Relaxed structures: P63/mmc WS2(0001) on I-42m Cu2ZnGeSe4(101)

8 cells of WS2(0001) on 2 of Cu2ZnGeSe4(101), with [1-100] along [010]; the film is strained by +1.4% and −1.8% in the plane and +0.6% along its normal. The learned potential PET-MAD placed the film on the substrate, for up to three pairs of terminations. DFT then relaxed up to 6 Å on each side of the interface, with the rest of the substrate held and the rest of the film rigid, and the same atoms of each slab alone.

The interface (20 Cu, 10 Ge, 64 S, 40 Se, 32 W and 10 Zn atoms), relaxed in r2SCAN+rVV10:
176
Lattice="5.5615 0 0 0 12.4476 0 0 0 61.44" pbc="T T F"
Se 1.168 5.478 6.663
Se 3.949 11.702 6.663
Se 4.241 3.115 7.668
Se 1.46 9.339 7.668
Ge 3.187 1.028 7.782
Ge 0.407 7.252 7.782
Cu 2.768 4.892 8.386
Cu 5.549 11.116 8.386
Se 1.307 0.586 9.114
Se 4.087 6.81 9.114
Zn 5.557 2.623 9.691
Zn 2.777 8.846 9.691
Se 1.454 4.463 10.352
Se 4.235 10.687 10.352
Cu 2.766 0.043 10.949
Cu 5.547 6.267 10.949
Se 4.156 1.877 11.615
Se 1.376 8.101 11.615
Ge 2.781 3.751 12.213
Ge 0 9.975 12.213
Se 4.144 5.648 12.79
Se 1.363 11.871 12.79
Cu 0 1.26 13.457
Cu 2.781 7.484 13.457
Se 1.417 3.072 14.076
Se 4.198 9.296 14.076
Zn 0 4.993 14.701
Zn 2.781 11.217 14.701
Se 4.198 0.69 15.326
Se 1.417 6.914 15.326
Cu 2.781 2.502 15.945
Cu 0 8.726 15.945
Se 4.144 4.339 16.612
Se 1.363 10.562 16.612
Ge 0 0.012 17.189
Ge 2.781 6.236 17.189
Se 1.363 1.909 17.765
Se 4.144 8.132 17.765
Cu 0 3.745 18.433
Cu 2.781 9.969 18.433
Se 1.417 5.557 19.052
Se 4.198 11.781 19.052
Zn 2.781 1.254 19.677
Zn 0 7.478 19.677
Se 4.198 3.175 20.301
Se 1.417 9.399 20.301
Cu 2.781 4.987 20.92
Cu 0 11.211 20.92
Se 1.363 0.6 21.587
Se 4.144 6.824 21.587
Ge 0 2.497 22.164
Ge 2.781 8.72 22.164
Se 1.363 4.393 22.741
Se 4.144 10.617 22.741
Cu 2.781 0.006 23.408
Cu 0 6.23 23.408
Se 4.198 1.818 24.027
Se 1.417 8.042 24.027
Zn 2.781 3.739 24.652
Zn 0 9.963 24.652
Se 4.198 5.66 25.277
Se 1.417 11.884 25.277
Cu 5.538 1.224 25.916
Cu 2.773 7.464 25.916
Se 1.375 3.072 26.523
Se 4.158 9.309 26.554
Ge 0.016 4.944 27.107
Ge 2.787 11.173 27.15
Se 4.063 0.698 27.713
Se 1.224 6.95 27.651
Cu 2.686 2.531 28.43
Cu 5.482 8.865 28.489
Se 4.197 4.307 28.987
Zn 3.079 6.449 29.022
Se 1.407 10.623 29.102
Zn 0.367 0.405 29.202
Se 4.28 7.947 30.285
Se 1.481 2.057 30.376
Cu 2.709 9.561 30.74
Cu 0.075 3.876 30.841
S 0.002 4.715 32.984
S 2.772 6.316 33.01
S 0.018 7.888 33.043
S 2.748 9.479 33.031
S 2.764 0.104 33.078
S 5.534 1.621 33.106
S 2.782 3.188 33.068
S 5.544 11.009 33.057
W 1.827 1.652 34.644
W 4.614 3.199 34.63
W 1.844 4.764 34.594
W 4.622 6.32 34.565
W 1.844 7.876 34.593
W 4.617 9.431 34.6
W 1.819 11.001 34.64
W 4.598 0.088 34.661
S 5.559 4.782 36.148
S 2.791 6.322 36.148
S 2.753 0.096 36.22
S 5.541 1.656 36.217
S 2.768 3.227 36.192
S 5.557 7.862 36.154
S 2.773 9.421 36.168
S 5.538 10.964 36.201
S 4.584 0.101 39.304
S 1.803 1.657 39.304
S 4.584 3.213 39.304
S 1.803 4.769 39.304
S 4.584 6.324 39.304
S 1.803 7.88 39.304
S 4.584 9.436 39.304
S 1.803 10.992 39.304
W 2.737 0.101 40.869
W 5.518 1.657 40.869
W 2.737 3.213 40.869
W 5.518 4.769 40.869
W 2.737 6.325 40.869
W 5.518 7.881 40.869
W 2.737 9.437 40.869
W 5.518 10.993 40.869
S 4.584 0.101 42.435
S 1.803 1.657 42.435
S 4.584 3.213 42.435
S 1.803 4.769 42.435
S 4.584 6.325 42.435
S 1.803 7.881 42.435
S 4.584 9.437 42.435
S 1.803 10.993 42.435
S 2.731 0.107 45.551
S 5.512 1.663 45.551
S 2.731 3.219 45.551
S 5.512 4.775 45.551
S 2.731 6.331 45.551
S 5.512 7.887 45.551
S 2.731 9.443 45.551
S 5.512 10.999 45.551
W 4.578 0.107 47.114
W 1.797 1.662 47.114
W 4.578 3.219 47.114
W 1.797 4.774 47.114
W 4.578 6.33 47.114
W 1.797 7.886 47.114
W 4.578 9.442 47.114
W 1.797 10.998 47.114
S 2.731 0.107 48.678
S 5.511 1.662 48.678
S 2.731 3.219 48.678
S 5.511 4.774 48.678
S 2.731 6.33 48.678
S 5.511 7.886 48.678
S 2.731 9.442 48.678
S 5.511 10.998 48.678
S 4.595 0.104 51.733
S 1.814 1.66 51.733
S 4.595 3.216 51.733
S 1.814 4.772 51.733
S 4.595 6.328 51.733
S 1.814 7.884 51.733
S 4.595 9.44 51.733
S 1.814 10.995 51.733
W 2.748 0.103 53.297
W 5.529 1.659 53.297
W 2.748 3.215 53.297
W 5.529 4.771 53.297
W 2.748 6.327 53.297
W 5.529 7.883 53.297
W 2.748 9.439 53.297
W 5.529 10.995 53.297
S 4.597 0.103 54.861
S 1.817 1.659 54.861
S 4.597 3.215 54.861
S 1.817 4.771 54.861
S 4.597 6.327 54.861
S 1.817 7.883 54.861
S 4.597 9.439 54.861
S 1.817 10.995 54.861

The strained slab of P63/mmc WS2(0001) alone (64 S and 32 W atoms), relaxed in r2SCAN+rVV10:
96
Lattice="5.5615 0 0 0 12.4476 0 0 0 35.84" pbc="T T F"
S 2.758 0.109 7.052
S 5.538 1.665 7.052
S 2.757 3.221 7.052
S 5.538 4.777 7.052
S 2.757 6.333 7.052
S 5.538 7.889 7.052
S 2.757 9.445 7.052
S 5.538 11.001 7.052
W 4.605 0.108 8.616
W 1.824 1.664 8.616
W 4.604 3.22 8.616
W 1.824 4.776 8.616
W 4.604 6.332 8.616
W 1.824 7.888 8.616
W 4.604 9.444 8.616
W 1.824 11 8.616
S 2.759 0.11 10.18
S 5.539 1.666 10.18
S 2.758 3.222 10.18
S 5.539 4.778 10.18
S 2.758 6.334 10.18
S 5.539 7.89 10.18
S 2.758 9.446 10.18
S 5.539 11.001 10.18
S 4.62 0.107 13.231
S 1.84 1.663 13.231
S 4.62 3.219 13.231
S 1.84 4.775 13.231
S 4.62 6.331 13.231
S 1.84 7.887 13.231
S 4.62 9.443 13.231
S 1.84 10.999 13.231
W 2.773 0.108 14.796
W 5.554 1.664 14.796
W 2.773 3.22 14.796
W 5.554 4.776 14.796
W 2.773 6.332 14.796
W 5.554 7.888 14.796
W 2.773 9.444 14.796
W 5.554 10.999 14.796
S 4.62 0.108 16.362
S 1.839 1.664 16.362
S 4.62 3.22 16.362
S 1.839 4.776 16.362
S 4.62 6.332 16.362
S 1.839 7.888 16.362
S 4.62 9.444 16.362
S 1.839 10.999 16.362
S 2.767 0.114 19.478
S 5.548 1.67 19.478
S 2.767 3.226 19.478
S 5.548 4.782 19.478
S 2.767 6.338 19.478
S 5.548 7.894 19.478
S 2.767 9.449 19.478
S 5.548 11.005 19.478
W 4.614 0.113 21.041
W 1.833 1.669 21.041
W 4.614 3.225 21.041
W 1.833 4.781 21.041
W 4.614 6.337 21.041
W 1.833 7.893 21.041
W 4.614 9.449 21.041
W 1.833 11.005 21.041
S 2.767 0.113 22.605
S 5.548 1.669 22.605
S 2.767 3.225 22.605
S 5.548 4.781 22.605
S 2.767 6.337 22.605
S 5.548 7.893 22.605
S 2.767 9.449 22.605
S 5.548 11.005 22.605
S 4.631 0.11 25.66
S 1.85 1.666 25.66
S 4.631 3.222 25.66
S 1.85 4.778 25.66
S 4.631 6.334 25.66
S 1.85 7.89 25.66
S 4.631 9.446 25.66
S 1.85 11.002 25.66
W 2.784 0.11 27.225
W 0.004 1.666 27.225
W 2.784 3.222 27.225
W 0.004 4.778 27.225
W 2.784 6.333 27.225
W 0.004 7.89 27.225
W 2.784 9.445 27.225
W 0.004 11.001 27.225
S 4.634 0.11 28.788
S 1.853 1.666 28.788
S 4.634 3.222 28.788
S 1.853 4.778 28.788
S 4.634 6.334 28.788
S 1.853 7.89 28.788
S 4.634 9.445 28.788
S 1.853 11.002 28.788

The interface (20 Cu, 10 Ge, 64 S, 40 Se, 32 W and 10 Zn atoms), relaxed in r2SCAN+rVV10:
176
Lattice="5.5615 0 0 0 12.4476 0 0 0 64" pbc="T T F"
Se 4.385 4.56 7.674
Se 1.604 10.784 7.674
Cu 2.961 3.06 8.496
Cu 0.181 9.284 8.496
Zn 3.206 5.93 9.146
Zn 0.425 12.154 9.146
Se 1.289 1.983 9.559
Se 4.07 8.207 9.559
Cu 5.196 3.893 9.823
Cu 2.415 10.116 9.823
Se 1.263 5.602 10.628
Se 4.044 11.826 10.628
Ge 2.793 1.331 11.309
Ge 0.013 7.555 11.309
Se 4.142 3.213 11.88
Se 1.361 9.437 11.88
Cu 2.713 5.056 12.45
Cu 5.494 11.279 12.45
Se 1.417 0.587 13.136
Se 4.198 6.811 13.136
Zn 0 2.508 13.76
Zn 2.781 8.732 13.76
Se 1.417 4.429 14.385
Se 4.198 10.653 14.385
Cu 2.781 0.018 15.004
Cu 0 6.241 15.004
Se 4.144 1.854 15.671
Se 1.363 8.078 15.671
Ge 2.781 3.751 16.248
Ge 0 9.975 16.248
Se 4.144 5.648 16.825
Se 1.363 11.871 16.825
Cu 0 1.26 17.492
Cu 2.781 7.484 17.492
Se 1.417 3.072 18.111
Se 4.198 9.296 18.111
Zn 0 4.993 18.736
Zn 2.781 11.217 18.736
Se 4.198 0.69 19.361
Se 1.417 6.914 19.361
Cu 2.781 2.502 19.98
Cu 0 8.726 19.98
Se 4.144 4.339 20.647
Se 1.363 10.562 20.647
Ge 0 0.012 21.224
Ge 2.781 6.236 21.224
Se 1.363 1.909 21.8
Se 4.144 8.132 21.8
Cu 0 3.745 22.468
Cu 2.781 9.969 22.468
Se 1.417 5.557 23.087
Se 4.198 11.781 23.087
Zn 2.781 1.254 23.712
Zn 0 7.478 23.712
Se 4.198 3.175 24.336
Se 1.417 9.399 24.336
Cu 2.781 4.987 24.955
Cu 0 11.211 24.955
Se 1.363 0.6 25.622
Se 4.144 6.824 25.622
Ge 0 2.497 26.199
Ge 2.781 8.72 26.199
Se 1.358 4.378 26.789
Se 4.149 10.595 26.793
Cu 5.538 6.219 27.499
Cu 2.767 12.437 27.482
Se 4.249 1.792 28.067
Se 1.471 8.017 28.075
Zn 2.747 3.612 28.694
Zn 5.534 9.839 28.711
Se 4.02 5.668 29.265
Se 1.274 11.887 29.268
Cu 0.11 1.423 29.995
Cu 2.861 7.647 30.036
Ge 0.37 5.255 30.556
Ge 3.173 11.481 30.588
Se 1.479 3.192 30.775
Se 4.27 9.407 30.79
Se 3.957 0.884 31.578
Se 1.094 7.116 31.569
S 2.683 0.459 34.612
S 5.477 2.019 34.592
S 2.699 3.57 34.589
S 5.478 5.127 34.59
S 2.71 6.686 34.596
S 5.475 8.248 34.597
S 2.694 9.801 34.588
S 5.474 11.355 34.59
W 4.537 0.462 36.158
W 1.757 2.02 36.165
W 4.541 3.574 36.159
W 1.765 5.13 36.153
W 4.546 6.686 36.16
W 1.763 8.24 36.156
W 4.538 9.8 36.16
W 1.754 11.352 36.166
S 2.693 0.462 37.73
S 5.473 2.018 37.725
S 2.697 3.577 37.724
S 5.483 5.129 37.722
S 2.7 6.685 37.723
S 5.48 8.243 37.724
S 2.694 9.794 37.725
S 5.471 11.355 37.727
S 4.527 0.463 40.838
S 1.747 2.019 40.838
S 4.527 3.575 40.838
S 1.747 5.131 40.838
S 4.527 6.687 40.838
S 1.747 8.243 40.838
S 4.527 9.799 40.838
S 1.747 11.355 40.838
W 2.68 0.464 42.403
W 5.461 2.02 42.403
W 2.68 3.576 42.403
W 5.461 5.132 42.403
W 2.68 6.688 42.403
W 5.461 8.244 42.403
W 2.68 9.8 42.403
W 5.461 11.355 42.403
S 4.527 0.464 43.968
S 1.746 2.02 43.968
S 4.527 3.576 43.968
S 1.746 5.132 43.968
S 4.527 6.688 43.968
S 1.746 8.243 43.968
S 4.527 9.8 43.968
S 1.746 11.355 43.968
S 2.674 0.47 47.085
S 5.455 2.026 47.085
S 2.674 3.582 47.085
S 5.455 5.138 47.085
S 2.674 6.693 47.085
S 5.455 8.249 47.085
S 2.674 9.805 47.085
S 5.455 11.361 47.085
W 4.521 0.469 48.648
W 1.74 2.025 48.648
W 4.521 3.581 48.648
W 1.74 5.137 48.648
W 4.521 6.693 48.648
W 1.74 8.249 48.648
W 4.521 9.805 48.648
W 1.74 11.361 48.648
S 2.674 0.469 50.212
S 5.455 2.025 50.212
S 2.674 3.581 50.212
S 5.455 5.137 50.212
S 2.674 6.693 50.212
S 5.455 8.249 50.212
S 2.674 9.805 50.212
S 5.455 11.361 50.212
S 4.538 0.466 53.267
S 1.758 2.022 53.267
S 4.538 3.578 53.267
S 1.758 5.134 53.267
S 4.538 6.69 53.267
S 1.758 8.246 53.267
S 4.538 9.802 53.267
S 1.758 11.358 53.267
W 2.691 0.466 54.831
W 5.472 2.022 54.831
W 2.691 3.578 54.831
W 5.472 5.133 54.831
W 2.691 6.689 54.831
W 5.472 8.245 54.831
W 2.691 9.801 54.831
W 5.472 11.357 54.831
S 4.541 0.466 56.395
S 1.76 2.022 56.395
S 4.541 3.578 56.395
S 1.76 5.134 56.395
S 4.541 6.689 56.395
S 1.76 8.245 56.395
S 4.541 9.802 56.395
S 1.76 11.357 56.395
